Relaxed structures from a DFT study of a neutral Sb atom on Si's site in clean Si(001)-2×1, strained by −1.5% in its plane

They can include metastable forms and reference structures, such as a clean host or a free molecule. Learned potentials proposed many of the starting structures, and made any amorphous part.

A slab (H32SbSi223, net moment 1 μB), relaxed in r2SCAN+rVV10 with the first 64 atoms held:
256
Lattice="15.1441 0 0 0 15.1441 0 0 0 32.5" pbc="T T F"
H 1.122 1.893 6
H 2.664 1.893 6
H 4.908 1.893 6
H 6.45 1.893 6
H 8.694 1.893 6
H 10.236 1.893 6
H 12.48 1.893 6
H 14.022 1.893 6
H 1.122 5.679 6
H 2.664 5.679 6
H 4.908 5.679 6
H 6.45 5.679 6
H 8.694 5.679 6
H 10.236 5.679 6
H 12.48 5.679 6
H 14.022 5.679 6
H 1.122 9.465 6
H 2.664 9.465 6
H 4.908 9.465 6
H 6.45 9.465 6
H 8.694 9.465 6
H 10.236 9.465 6
H 12.48 9.465 6
H 14.022 9.465 6
H 1.122 13.251 6
H 2.664 13.251 6
H 4.908 13.251 6
H 6.45 13.251 6
H 8.694 13.251 6
H 10.236 13.251 6
H 12.48 13.251 6
H 14.022 13.251 6
Si 0 1.893 6.98
Si 3.786 1.893 6.98
Si 7.572 1.893 6.98
Si 11.358 1.893 6.98
Si 0 5.679 6.98
Si 3.786 5.679 6.98
Si 7.572 5.679 6.98
Si 11.358 5.679 6.98
Si 0 9.465 6.98
Si 3.786 9.465 6.98
Si 7.572 9.465 6.98
Si 11.358 9.465 6.98
Si 0 13.251 6.98
Si 3.786 13.251 6.98
Si 7.572 13.251 6.98
Si 11.358 13.251 6.98
Si 0 0 8.354
Si 3.786 0 8.354
Si 7.572 0 8.354
Si 11.358 0 8.354
Si 0 3.786 8.354
Si 3.786 3.786 8.354
Si 7.572 3.786 8.354
Si 11.358 3.786 8.354
Si 0 7.572 8.354
Si 3.786 7.572 8.354
Si 7.572 7.572 8.354
Si 11.358 7.572 8.354
Si 0 11.358 8.354
Si 3.786 11.358 8.354
Si 7.572 11.358 8.354
Si 11.358 11.358 8.354
Si 1.893 0 9.722
Si 5.679 0 9.73
Si 9.465 0 9.722
Si 13.251 0 9.73
Si 1.893 3.786 9.723
Si 5.679 3.786 9.73
Si 9.465 3.786 9.722
Si 13.251 3.786 9.73
Si 1.893 7.572 9.722
Si 5.679 7.572 9.73
Si 9.465 7.572 9.722
Si 13.251 7.572 9.73
Si 1.893 11.358 9.722
Si 5.679 11.358 9.73
Si 9.465 11.358 9.722
Si 13.251 11.358 9.729
Si 1.893 1.893 11.093
Si 5.68 1.893 11.106
Si 9.465 1.893 11.093
Si 13.251 1.893 11.107
Si 1.893 5.679 11.092
Si 5.679 5.679 11.106
Si 9.465 5.679 11.092
Si 13.251 5.679 11.106
Si 1.893 9.465 11.093
Si 5.68 9.465 11.106
Si 9.465 9.465 11.093
Si 13.251 9.465 11.107
Si 1.893 13.251 11.092
Si 5.679 13.251 11.106
Si 9.465 13.251 11.092
Si 13.25 13.251 11.105
Si 0.008 1.892 12.474
Si 3.778 1.893 12.473
Si 7.58 1.893 12.474
Si 11.35 1.893 12.474
Si 0.008 5.679 12.473
Si 3.778 5.68 12.473
Si 7.581 5.679 12.473
Si 11.35 5.68 12.474
Si 0.008 9.465 12.474
Si 3.779 9.465 12.473
Si 7.581 9.465 12.474
Si 11.35 9.465 12.474
Si 0.007 13.251 12.47
Si 3.779 13.251 12.473
Si 7.58 13.25 12.473
Si 11.349 13.251 12.473
Si 3.776 0 13.846
Si 7.589 -0.001 13.847
Si 11.347 -0.001 13.848
Si 0.009 3.786 13.847
Si 3.77 3.787 13.847
Si 7.582 3.786 13.848
Si 11.341 3.787 13.848
Si 0.016 7.571 13.849
Si 3.777 7.573 13.848
Si 7.591 7.572 13.848
Si 11.349 7.573 13.849
Si 0.01 11.36 13.845
Si 3.772 11.358 13.848
Si 7.582 11.358 13.848
Si 11.341 11.359 13.848
Si 0.013 15.142 13.847
Si 1.889 3.787 15.247
Si 5.674 3.787 15.195
Si 9.46 3.787 15.249
Si 13.247 3.787 15.194
Si 1.898 7.572 15.248
Si 5.685 7.573 15.195
Si 13.255 7.572 15.198
Si 1.89 11.36 15.245
Si 5.677 11.358 15.198
Si 13.248 11.361 15.193
Si 1.895 15.14 15.244
Si 5.683 15.142 15.194
Si 9.469 15.142 15.25
Si 13.253 15.142 15.197
Si 9.471 7.573 15.25
Si 9.46 11.358 15.25
Si 1.885 1.889 16.625
Si 5.676 1.892 16.555
Si 9.463 1.893 16.633
Si 13.246 1.894 16.557
Si 1.893 5.679 16.634
Si 5.68 5.681 16.559
Si 9.468 5.68 16.635
Si 13.249 5.678 16.562
Si 1.891 9.467 16.629
Si 5.685 9.464 16.562
Si 9.468 9.465 16.636
Si 13.254 9.47 16.556
Si 13.251 13.25 16.562
Si 1.898 13.25 16.634
Si 5.681 13.252 16.562
Si 9.466 13.25 16.636
Si 3.815 1.881 17.958
Si 7.53 1.889 17.968
Si 11.393 1.897 17.972
Si 15.101 1.892 17.966
Si 3.826 5.679 17.97
Si 7.535 5.683 17.971
Si 11.396 5.678 17.977
Si 15.106 5.681 17.971
Si 3.823 9.472 17.962
Si 7.539 9.464 17.978
Si 11.403 9.474 17.969
Si 15.107 9.468 17.969
Si 3.829 13.248 17.975
Si 7.535 13.249 17.975
Si 11.395 13.246 17.975
Si 15.111 13.25 17.968
Si 3.824 -0.001 19.348
Si 7.492 0.001 19.347
Si 11.395 0.002 19.34
Si 15.067 -0.001 19.339
Si 3.847 3.772 19.327
Si 7.533 3.785 19.337
Si 15.093 3.785 19.34
Si 3.815 7.581 19.335
Si 11.407 7.58 19.337
Si 15.061 7.575 19.344
Si 15.115 11.36 19.345
Si 11.426 3.785 19.358
Si 7.504 7.569 19.356
Si 3.878 11.354 19.351
Si 7.546 11.359 19.352
Si 11.437 11.357 19.358
Si 1.867 -0.001 20.603
Si 9.442 0.001 20.598
Si 1.904 3.781 20.592
Si 9.471 3.781 20.62
Si 1.865 7.581 20.599
Si 9.462 7.599 20.604
Si 9.491 11.349 20.626
Si 1.928 11.357 20.603
Si 5.692 3.748 20.8
Si 13.271 3.792 20.839
Si 5.645 7.603 20.819
Si 13.227 7.577 20.836
Si 5.72 11.347 20.839
Si 13.289 11.358 20.831
Si 5.653 15.139 20.837
Si 13.227 15.139 20.82
Si 1.858 5.678 21.933
Si 9.58 5.698 21.918
Si 1.891 1.895 21.951
Si 9.468 1.885 21.966
Si 1.907 9.467 21.961
Si 9.506 9.465 21.987
Si 1.902 13.251 21.954
Si 9.471 13.259 21.953
Si 5.522 5.662 22.144
Si 13.259 1.884 22.233
Si 13.258 9.471 22.248
Si 5.691 13.243 22.249
Si 13.26 13.254 22.239
Si 5.68 1.888 22.26
Si 13.238 5.686 22.257
Si 5.715 9.466 22.279
Si 7.678 1.707 23.526
Si 0.102 1.775 23.508
Si 3.677 2.011 23.508
Si 11.274 1.98 23.505
Si 3.618 5.559 23.501
Si 11.256 5.637 23.538
Si 0.09 5.793 23.504
Si 0.108 9.351 23.507
Si 7.724 9.351 23.542
Si 11.275 9.541 23.512
Si 3.702 9.583 23.516
Si 3.694 13.138 23.509
Si 11.268 13.145 23.502
Si 7.688 13.35 23.507
Si 0.11 13.358 23.505
Sb 7.638 5.806 23.622
Si 0.982 3.785 24.246
Si 2.785 7.588 24.249
Si 8.61 11.363 24.229
Si 2.802 15.142 24.249
Si 8.705 3.604 24.325
Si 0.999 11.353 24.251
Si 10.36 15.131 24.253
Si 10.602 7.606 24.61
Si 3.192 3.784 25.016
Si 10.901 3.781 24.999
Si 0.578 7.571 25.005
Si 3.211 11.362 25.009
Si 10.809 11.356 24.973
Si 0.591 15.139 25.001
Si 8.151 15.096 25.038
Si 8.279 7.758 25.253

A slab (H32SbSi223, net moment 1 μB), relaxed in r2SCAN+rVV10 with the first 64 atoms held:
256
Lattice="15.1441 0 0 0 15.1441 0 0 0 32.5" pbc="T T F"
H 1.122 1.893 6
H 2.664 1.893 6
H 4.908 1.893 6
H 6.45 1.893 6
H 8.694 1.893 6
H 10.236 1.893 6
H 12.48 1.893 6
H 14.022 1.893 6
H 1.122 5.679 6
H 2.664 5.679 6
H 4.908 5.679 6
H 6.45 5.679 6
H 8.694 5.679 6
H 10.236 5.679 6
H 12.48 5.679 6
H 14.022 5.679 6
H 1.122 9.465 6
H 2.664 9.465 6
H 4.908 9.465 6
H 6.45 9.465 6
H 8.694 9.465 6
H 10.236 9.465 6
H 12.48 9.465 6
H 14.022 9.465 6
H 1.122 13.251 6
H 2.664 13.251 6
H 4.908 13.251 6
H 6.45 13.251 6
H 8.694 13.251 6
H 10.236 13.251 6
H 12.48 13.251 6
H 14.022 13.251 6
Si 0 1.893 6.98
Si 3.786 1.893 6.98
Si 7.572 1.893 6.98
Si 11.358 1.893 6.98
Si 0 5.679 6.98
Si 3.786 5.679 6.98
Si 7.572 5.679 6.98
Si 11.358 5.679 6.98
Si 0 9.465 6.98
Si 3.786 9.465 6.98
Si 7.572 9.465 6.98
Si 11.358 9.465 6.98
Si 0 13.251 6.98
Si 3.786 13.251 6.98
Si 7.572 13.251 6.98
Si 11.358 13.251 6.98
Si 0 0 8.354
Si 3.786 0 8.354
Si 7.572 0 8.354
Si 11.358 0 8.354
Si 0 3.786 8.354
Si 3.786 3.786 8.354
Si 7.572 3.786 8.354
Si 11.358 3.786 8.354
Si 0 7.572 8.354
Si 3.786 7.572 8.354
Si 7.572 7.572 8.354
Si 11.358 7.572 8.354
Si 0 11.358 8.354
Si 3.786 11.358 8.354
Si 7.572 11.358 8.354
Si 11.358 11.358 8.354
Si 1.893 0 9.722
Si 5.679 0 9.729
Si 9.465 0 9.723
Si 13.251 0.001 9.729
Si 1.893 3.786 9.723
Si 5.679 3.786 9.729
Si 9.465 3.786 9.723
Si 13.251 3.786 9.73
Si 1.893 7.572 9.723
Si 5.679 7.572 9.729
Si 9.465 7.572 9.723
Si 13.251 7.572 9.73
Si 1.893 11.358 9.723
Si 5.679 11.358 9.729
Si 9.465 11.358 9.722
Si 13.251 11.357 9.729
Si 1.893 1.893 11.093
Si 5.679 1.893 11.106
Si 9.465 1.893 11.093
Si 13.251 1.893 11.107
Si 1.893 5.679 11.093
Si 5.679 5.679 11.106
Si 9.465 5.679 11.093
Si 13.251 5.679 11.106
Si 1.893 9.465 11.093
Si 5.679 9.465 11.106
Si 9.465 9.465 11.093
Si 13.251 9.465 11.107
Si 1.893 13.251 11.093
Si 5.679 13.251 11.105
Si 9.465 13.251 11.093
Si 13.251 13.251 11.103
Si 0.008 1.893 12.474
Si 3.778 1.893 12.473
Si 7.58 1.892 12.473
Si 11.35 1.893 12.474
Si 0.007 5.679 12.474
Si 3.778 5.679 12.473
Si 7.58 5.679 12.473
Si 11.351 5.679 12.474
Si 0.008 9.465 12.474
Si 3.778 9.466 12.473
Si 7.58 9.466 12.473
Si 11.35 9.465 12.474
Si 0.006 13.251 12.471
Si 3.779 13.251 12.473
Si 7.579 13.251 12.473
Si 11.352 13.251 12.471
Si 3.777 0 13.847
Si 7.588 -0.001 13.848
Si 0.009 3.786 13.848
Si 3.769 3.786 13.847
Si 7.582 3.785 13.847
Si 11.343 3.787 13.849
Si 0.015 7.571 13.849
Si 3.776 7.573 13.847
Si 7.589 7.572 13.847
Si 11.35 7.572 13.848
Si 0.008 11.36 13.846
Si 3.771 11.359 13.847
Si 7.581 11.358 13.848
Si 11.345 11.36 13.847
Si 0.013 15.143 13.847
Si 11.35 15.142 13.846
Si 13.254 0 15.198
Si 1.889 3.786 15.248
Si 5.675 3.784 15.195
Si 9.461 3.785 15.248
Si 13.247 3.786 15.199
Si 1.897 7.573 15.248
Si 5.683 7.574 15.195
Si 9.469 7.573 15.248
Si 13.255 7.572 15.199
Si 1.888 11.363 15.244
Si 5.675 11.36 15.198
Si 9.463 11.362 15.244
Si 13.248 11.358 15.198
Si 1.895 15.14 15.244
Si 5.683 15.142 15.198
Si 9.471 15.14 15.244
Si 1.885 1.888 16.626
Si 5.678 1.892 16.561
Si 9.471 1.888 16.627
Si 13.248 1.893 16.563
Si 1.89 5.679 16.633
Si 5.679 5.679 16.555
Si 9.468 5.679 16.633
Si 13.251 5.679 16.562
Si 1.887 9.471 16.627
Si 5.68 9.466 16.561
Si 9.474 9.47 16.626
Si 13.254 9.465 16.563
Si 1.894 13.252 16.634
Si 5.679 13.251 16.566
Si 9.464 13.251 16.634
Si 13.251 13.251 16.563
Si 3.814 1.879 17.961
Si 7.542 1.877 17.961
Si 11.393 1.893 17.976
Si 15.104 1.889 17.972
Si 3.826 5.678 17.966
Si 7.533 5.68 17.967
Si 11.396 5.676 17.974
Si 15.107 5.682 17.974
Si 3.817 9.481 17.961
Si 7.544 9.479 17.961
Si 11.398 9.469 17.972
Si 15.109 9.465 17.975
Si 11.393 13.25 17.971
Si 3.823 13.251 17.976
Si 7.535 13.251 17.977
Si 15.11 13.252 17.97
Si 3.829 3.776 19.33
Si 7.566 3.776 19.324
Si 15.101 3.785 19.34
Si 3.793 7.583 19.324
Si 7.53 7.583 19.33
Si 11.402 7.573 19.34
Si 11.434 11.36 19.35
Si 15.112 11.361 19.344
Si 11.39 15.141 19.345
Si 15.068 15.142 19.35
Si 3.817 -0.001 19.354
Si 11.431 3.786 19.354
Si 15.071 7.572 19.354
Si 3.863 11.36 19.357
Si 7.541 11.359 19.354
Si 7.495 15.142 19.357
Si 1.867 0 20.618
Si 1.898 3.781 20.617
Si 9.489 3.779 20.63
Si 1.869 7.579 20.629
Si 9.46 7.577 20.617
Si 1.915 11.362 20.614
Si 9.491 11.358 20.619
Si 9.443 15.14 20.615
Si 5.706 3.643 20.747
Si 5.653 7.715 20.747
Si 13.277 3.784 20.832
Si 13.225 7.574 20.832
Si 5.71 11.371 20.839
Si 13.281 11.365 20.825
Si 5.648 15.131 20.839
Si 13.221 15.137 20.825
Si 1.881 1.894 21.967
Si 9.469 1.883 21.972
Si 1.854 5.674 21.961
Si 9.504 5.684 21.961
Si 1.89 9.475 21.972
Si 9.477 9.464 21.967
Si 1.893 13.252 21.967
Si 9.465 13.25 21.968
Si 13.25 1.883 22.233
Si 13.251 5.679 22.243
Si 13.252 9.475 22.233
Si 13.251 13.251 22.246
Si 5.674 1.859 22.28
Sb 5.679 5.679 22.324
Si 5.684 9.499 22.28
Si 5.679 13.251 22.259
Si 0.087 1.772 23.504
Si 7.688 1.782 23.524
Si 3.66 2.004 23.517
Si 11.269 1.988 23.505
Si 11.279 5.572 23.521
Si 0.08 5.786 23.52
Si 0.089 9.37 23.504
Si 7.698 9.354 23.518
Si 3.67 9.576 23.524
Si 11.271 9.587 23.504
Si 3.684 13.133 23.515
Si 11.259 13.14 23.509
Si 0.099 13.362 23.509
Si 7.674 13.369 23.516
Si 3.482 5.538 23.651
Si 7.876 5.821 23.652
Si 8.62 3.745 24.326
Si 0.936 3.771 24.282
Si 2.739 7.613 24.328
Si 10.423 7.588 24.283
Si 0.982 11.364 24.26
Si 8.564 11.369 24.252
Si 2.794 15.133 24.251
Si 10.376 15.139 24.259
Si 10.841 3.768 25.008
Si 0.517 7.59 25.009
Si 3.195 11.361 25.017
Si 10.774 11.361 25.001
Si 0.584 15.141 25
Si 8.164 15.141 25.016
Si 3.134 3.715 25.1
Si 8.224 7.643 25.1

A slab (H32SbSi223, net moment 1 μB), relaxed in r2SCAN+rVV10 with the first 64 atoms held:
256
Lattice="15.1441 0 0 0 15.1441 0 0 0 32.5" pbc="T T F"
H 1.122 1.893 6
H 2.664 1.893 6
H 4.908 1.893 6
H 6.45 1.893 6
H 8.694 1.893 6
H 10.236 1.893 6
H 12.48 1.893 6
H 14.022 1.893 6
H 1.122 5.679 6
H 2.664 5.679 6
H 4.908 5.679 6
H 6.45 5.679 6
H 8.694 5.679 6
H 10.236 5.679 6
H 12.48 5.679 6
H 14.022 5.679 6
H 1.122 9.465 6
H 2.664 9.465 6
H 4.908 9.465 6
H 6.45 9.465 6
H 8.694 9.465 6
H 10.236 9.465 6
H 12.48 9.465 6
H 14.022 9.465 6
H 1.122 13.251 6
H 2.664 13.251 6
H 4.908 13.251 6
H 6.45 13.251 6
H 8.694 13.251 6
H 10.236 13.251 6
H 12.48 13.251 6
H 14.022 13.251 6
Si 0 1.893 6.98
Si 3.786 1.893 6.98
Si 7.572 1.893 6.98
Si 11.358 1.893 6.98
Si 0 5.679 6.98
Si 3.786 5.679 6.98
Si 7.572 5.679 6.98
Si 11.358 5.679 6.98
Si 0 9.465 6.98
Si 3.786 9.465 6.98
Si 7.572 9.465 6.98
Si 11.358 9.465 6.98
Si 0 13.251 6.98
Si 3.786 13.251 6.98
Si 7.572 13.251 6.98
Si 11.358 13.251 6.98
Si 0 0 8.354
Si 3.786 0 8.354
Si 7.572 0 8.354
Si 11.358 0 8.354
Si 0 3.786 8.354
Si 3.786 3.786 8.354
Si 7.572 3.786 8.354
Si 11.358 3.786 8.354
Si 0 7.572 8.354
Si 3.786 7.572 8.354
Si 7.572 7.572 8.354
Si 11.358 7.572 8.354
Si 0 11.358 8.354
Si 3.786 11.358 8.354
Si 7.572 11.358 8.354
Si 11.358 11.358 8.354
Si 1.893 0.002 9.721
Si 5.679 0 9.73
Si 9.465 0 9.722
Si 13.251 0 9.73
Si 1.893 3.786 9.722
Si 5.679 3.786 9.73
Si 9.465 3.786 9.722
Si 13.251 3.786 9.73
Si 1.893 7.572 9.722
Si 5.679 7.572 9.73
Si 9.465 7.572 9.722
Si 13.251 7.572 9.73
Si 1.893 11.357 9.721
Si 5.679 11.358 9.73
Si 9.465 11.358 9.722
Si 13.251 11.358 9.73
Si 1.893 1.894 11.093
Si 5.679 1.893 11.107
Si 9.465 1.893 11.093
Si 13.252 1.893 11.107
Si 1.893 5.679 11.092
Si 5.679 5.679 11.107
Si 9.465 5.679 11.093
Si 13.252 5.679 11.107
Si 1.893 9.464 11.093
Si 5.678 9.465 11.107
Si 9.465 9.465 11.093
Si 13.252 9.465 11.107
Si 1.893 13.251 11.087
Si 5.678 13.251 11.107
Si 9.465 13.251 11.092
Si 13.252 13.251 11.107
Si 0.009 1.893 12.475
Si 3.777 1.894 12.474
Si 7.58 1.892 12.474
Si 11.35 1.893 12.474
Si 0.009 5.679 12.473
Si 3.777 5.679 12.473
Si 7.58 5.679 12.473
Si 11.35 5.679 12.473
Si 0.009 9.465 12.474
Si 3.777 9.465 12.474
Si 7.58 9.465 12.474
Si 11.35 9.466 12.474
Si 0.012 13.251 12.47
Si 3.774 13.251 12.47
Si 7.581 13.251 12.473
Si 11.349 13.251 12.473
Si 7.581 -0.001 13.848
Si 11.341 0 13.848
Si 0.018 3.787 13.849
Si 3.774 3.787 13.848
Si 7.588 3.786 13.847
Si 11.35 3.786 13.848
Si 0.012 7.571 13.848
Si 3.768 7.571 13.849
Si 7.58 7.572 13.848
Si 11.342 7.572 13.847
Si 0.021 11.36 13.845
Si 3.771 11.36 13.845
Si 7.589 11.359 13.848
Si 11.349 11.359 13.848
Si 0.015 15.142 13.845
Si 3.765 15.143 13.845
Si 5.682 3.786 15.194
Si 9.47 3.783 15.247
Si 13.256 3.786 15.197
Si 5.674 7.572 15.196
Si 9.461 7.575 15.247
Si 13.248 7.572 15.194
Si 5.678 11.364 15.189
Si 9.47 11.36 15.249
Si 13.26 11.365 15.19
Si 5.67 15.138 15.19
Si 9.461 15.142 15.249
Si 13.252 15.138 15.189
Si 1.889 0.001 15.253
Si 1.897 3.786 15.253
Si 1.889 7.572 15.253
Si 1.897 11.357 15.253
Si 5.669 1.887 16.549
Si 13.262 1.885 16.55
Si 5.668 9.473 16.549
Si 13.262 9.471 16.549
Si 1.893 1.895 16.641
Si 9.465 1.892 16.634
Si 1.893 5.679 16.64
Si 5.677 5.678 16.561
Si 9.465 5.679 16.629
Si 13.254 5.681 16.561
Si 1.893 9.463 16.64
Si 9.465 9.466 16.634
Si 5.677 13.25 16.561
Si 1.893 13.251 16.637
Si 9.465 13.251 16.638
Si 13.253 13.253 16.561
Si 3.826 1.892 17.977
Si 7.521 1.878 17.956
Si 11.409 1.874 17.956
Si 15.105 1.894 17.977
Si 3.826 5.679 17.978
Si 7.537 5.676 17.968
Si 11.394 5.682 17.968
Si 15.105 5.679 17.978
Si 3.825 9.464 17.977
Si 7.521 9.484 17.956
Si 11.409 9.48 17.956
Si 15.104 9.466 17.976
Si 7.532 13.249 17.973
Si 3.823 13.251 17.974
Si 11.398 13.254 17.973
Si 15.107 13.252 17.974
Si 7.46 3.77 19.328
Si 11.43 3.772 19.318
Si 7.501 7.586 19.317
Si 11.47 7.588 19.328
Si 3.821 11.358 19.35
Si 11.397 11.361 19.347
Si 15.063 11.359 19.35
Si 7.533 15.141 19.347
Si 3.867 -0.001 19.35
Si 15.109 0 19.35
Si 3.827 3.787 19.353
Si 15.06 3.788 19.354
Si 3.87 7.57 19.354
Si 15.104 7.572 19.353
Si 7.494 11.36 19.356
Si 11.436 15.142 19.357
Si 9.446 3.611 20.5
Si 9.484 7.746 20.5
Si 1.919 0.001 20.609
Si 1.869 3.784 20.607
Si 1.917 7.576 20.607
Si 1.867 11.36 20.608
Si 9.447 11.375 20.611
Si 9.483 15.125 20.612
Si 13.281 -0.001 20.838
Si 5.649 11.359 20.837
Si 13.223 11.361 20.834
Si 5.708 15.141 20.834
Si 5.65 3.782 20.856
Si 13.222 3.785 20.852
Si 5.709 7.573 20.851
Si 13.28 7.576 20.856
Si 9.472 1.842 21.989
Si 1.896 1.894 21.96
Si 1.893 5.68 21.95
Sb 9.466 5.679 21.958
Si 1.891 9.467 21.96
Si 9.458 9.515 21.988
Si 9.465 13.25 21.97
Si 1.893 13.252 21.961
Si 5.682 1.882 22.257
Si 13.253 1.889 22.257
Si 5.666 5.68 22.274
Si 13.265 5.678 22.274
Si 5.678 9.469 22.256
Si 13.249 9.476 22.257
Si 5.68 13.251 22.251
Si 13.251 13.25 22.251
Si 3.684 1.779 23.514
Si 11.261 1.789 23.518
Si 0.107 2.004 23.511
Si 7.674 1.987 23.519
Si 0.122 5.561 23.513
Si 3.665 5.795 23.512
Si 3.68 9.353 23.511
Si 11.257 9.373 23.519
Si 0.103 9.579 23.515
Si 7.669 9.571 23.519
Si 0.102 13.135 23.512
Si 7.672 13.136 23.51
Si 3.684 13.365 23.511
Si 11.258 13.365 23.511
Si 7.561 5.578 23.697
Si 11.37 5.779 23.697
Si 2.797 3.782 24.259
Si 0.989 7.574 24.258
Si 2.8 11.361 24.257
Si 10.367 11.373 24.255
Si 0.987 15.14 24.254
Si 8.563 15.129 24.254
Si 10.418 3.771 24.357
Si 8.516 7.588 24.351
Si 10.77 -0.001 25.001
Si 8.179 3.733 25.049
Si 0.586 3.78 25.015
Si 3.2 7.576 25.012
Si 10.752 7.626 25.047
Si 0.588 11.358 25.011
Si 8.159 11.359 25.003
Si 3.199 15.143 25.009
